Relaxed surfaces of CuSe2 (Pa-3)

Miller indices refer to the conventional cell with roughly a = 6.1 Å. A slab's termination, or an adsorbate's site, needn't be the most stable one. Unless it was free, the lattice is the bulk crystal's, which may come from another functional.

A (100) slab with O added as an adsorbate (8 Cu, 1 O and 16 Se atoms), relaxed in RPBE with the first 12 atoms held:
25
Lattice="6.2574 0 0 0 6.2574 0 0 0 24.8944" pbc="T T F"
Se 2.382 0.808 5.807
Se 0.747 3.936 5.807
Cu 0.133 0.012 6.676
Cu 2.996 3.141 6.676
Se 5.554 2.481 7.026
Se 3.832 5.61 7.026
Se 2.423 2.369 9.017
Se 0.705 5.498 9.017
Cu 6.236 3.075 9.616
Cu 3.15 6.203 9.616
Se 5.57 0.641 10.335
Se 3.816 3.77 10.335
Se 2.438 0.665 12.082
Se 0.688 3.753 12.077
Cu 0.013 6.213 12.74
Cu 3.123 3.099 12.814
Se 3.842 5.505 13.384
Se 5.552 2.396 13.451
Se 0.681 5.542 15.253
Se 2.434 2.454 15.386
Cu 3.27 0.006 15.715
Cu 0.061 3.084 15.791
Se 5.553 0.693 16.521
Se 3.381 4.062 16.992
O 5.019 3.564 17.241

A (100) slab with O added as an adsorbate (8 Cu, 1 O and 16 Se atoms), relaxed in RPBE with the first 12 atoms held:
25
Lattice="6.2574 0 0 0 6.2574 0 0 0 24.8944" pbc="T T F"
Se 2.382 0.808 5.807
Se 0.747 3.936 5.807
Cu 0.133 0.012 6.676
Cu 2.996 3.141 6.676
Se 5.554 2.481 7.026
Se 3.832 5.61 7.026
Se 2.423 2.369 9.017
Se 0.705 5.498 9.017
Cu 6.236 3.075 9.616
Cu 3.15 6.203 9.616
Se 5.57 0.641 10.335
Se 3.816 3.77 10.335
Se 0.7 3.775 12.049
Se 2.446 0.64 12.08
Cu 3.105 3.096 12.842
Cu 0.057 6.207 12.782
Se 5.557 2.376 13.367
Se 3.88 5.526 13.401
Se 2.418 2.49 15.292
Se 0.699 5.599 15.409
Cu 3.245 0.151 15.693
Cu 6.239 3.06 15.709
Se 5.525 0.811 16.635
Se 3.973 4.002 16.606
O 3.719 3.688 18.217

A (100) slab (8 Cu and 16 Se atoms), relaxed in RPBE with the first 12 atoms held:
24
Lattice="6.2574 0 0 0 6.2574 0 0 0 24.8944" pbc="T T F"
Se 2.382 0.808 5.807
Se 0.747 3.936 5.807
Cu 0.133 0.012 6.676
Cu 2.996 3.141 6.676
Se 5.554 2.481 7.026
Se 3.832 5.61 7.026
Se 2.423 2.369 9.017
Se 0.705 5.498 9.017
Cu 6.236 3.075 9.616
Cu 3.15 6.203 9.616
Se 5.57 0.641 10.335
Se 3.816 3.77 10.335
Se 2.438 0.644 12.062
Se 0.694 3.765 12.064
Cu 3.109 3.07 12.794
Cu 0.021 6.2 12.784
Se 5.556 2.367 13.379
Se 3.833 5.492 13.372
Se 2.437 2.478 15.374
Se 0.706 5.605 15.359
Cu 3.268 0.002 15.719
Cu 6.129 3.128 15.725
Se 5.521 0.802 16.581
Se 3.877 3.936 16.593

A (100) slab with O2H added as an adsorbate (8 Cu, 1 H, 2 O and 16 Se atoms), relaxed in RPBE with the first 12 atoms held:
27
Lattice="6.2574 0 0 0 6.2574 0 0 0 24.8944" pbc="T T F"
Se 2.382 0.808 5.807
Se 0.747 3.936 5.807
Cu 0.133 0.012 6.676
Cu 2.996 3.141 6.676
Se 5.554 2.481 7.026
Se 3.832 5.61 7.026
Se 2.423 2.369 9.017
Se 0.705 5.498 9.017
Cu 6.236 3.075 9.616
Cu 3.15 6.203 9.616
Se 5.57 0.641 10.335
Se 3.816 3.77 10.335
Se 2.385 0.644 12.203
Se 0.663 3.739 12.156
Cu 3.139 3.085 12.615
Cu 6.215 6.146 12.876
Se 5.476 2.332 13.465
Se 3.706 5.434 13.537
Se 0.526 5.407 15.381
Cu 5.601 2.982 15.809
Cu 3.001 5.991 15.927
Se 5.294 0.587 16.574
Se 2.148 2.099 16.86
Se 3.75 3.845 17.144
O 1.94 1.435 18.621
H 0.147 1.683 19.21
O 0.965 2.196 19.39

A (100) slab with O2H added as an adsorbate (8 Cu, 1 H, 2 O and 16 Se atoms), relaxed in RPBE with the first 12 atoms held:
27
Lattice="6.2574 0 0 0 6.2574 0 0 0 24.8944" pbc="T T F"
Se 2.382 0.808 5.807
Se 0.747 3.936 5.807
Cu 0.133 0.012 6.676
Cu 2.996 3.141 6.676
Se 5.554 2.481 7.026
Se 3.832 5.61 7.026
Se 2.423 2.369 9.017
Se 0.705 5.498 9.017
Cu 6.236 3.075 9.616
Cu 3.15 6.203 9.616
Se 5.57 0.641 10.335
Se 3.816 3.77 10.335
Se 0.688 3.803 12.018
Se 2.451 0.655 12.105
Cu 3.117 3.138 12.776
Cu 0.015 6.219 12.76
Se 5.563 2.383 13.324
Se 3.813 5.573 13.524
Se 2.47 2.527 15.225
Se 0.673 5.557 15.228
Cu 6.166 3.063 15.667
Cu 3.185 0.024 15.882
Se 5.64 0.737 16.562
Se 3.927 3.801 16.575
O 2.392 0.423 17.64
O 3.29 0.873 18.644
H 3.207 1.852 18.581

A (100) slab (8 Cu and 16 Se atoms), relaxed in RPBE with the first 12 atoms held:
24
Lattice="6.2574 0 0 0 6.2574 0 0 0 24.8944" pbc="T T F"
Se 2.382 0.808 5.807
Se 0.747 3.936 5.807
Cu 0.133 0.012 6.676
Cu 2.996 3.141 6.676
Se 5.554 2.481 7.026
Se 3.832 5.61 7.026
Se 2.423 2.369 9.017
Se 0.705 5.498 9.017
Cu 6.236 3.075 9.616
Cu 3.15 6.203 9.616
Se 5.57 0.641 10.335
Se 3.816 3.77 10.335
Se 2.392 0.626 12.176
Se 0.662 3.73 12.178
Cu 3.145 3.068 12.618
Cu 6.209 6.151 12.862
Se 5.475 2.326 13.472
Se 3.732 5.435 13.505
Se 0.548 5.44 15.444
Cu 5.958 2.959 15.884
Cu 3.026 6.124 15.889
Se 2.091 2.146 16.518
Se 5.332 0.615 16.646
Se 3.756 3.824 16.828
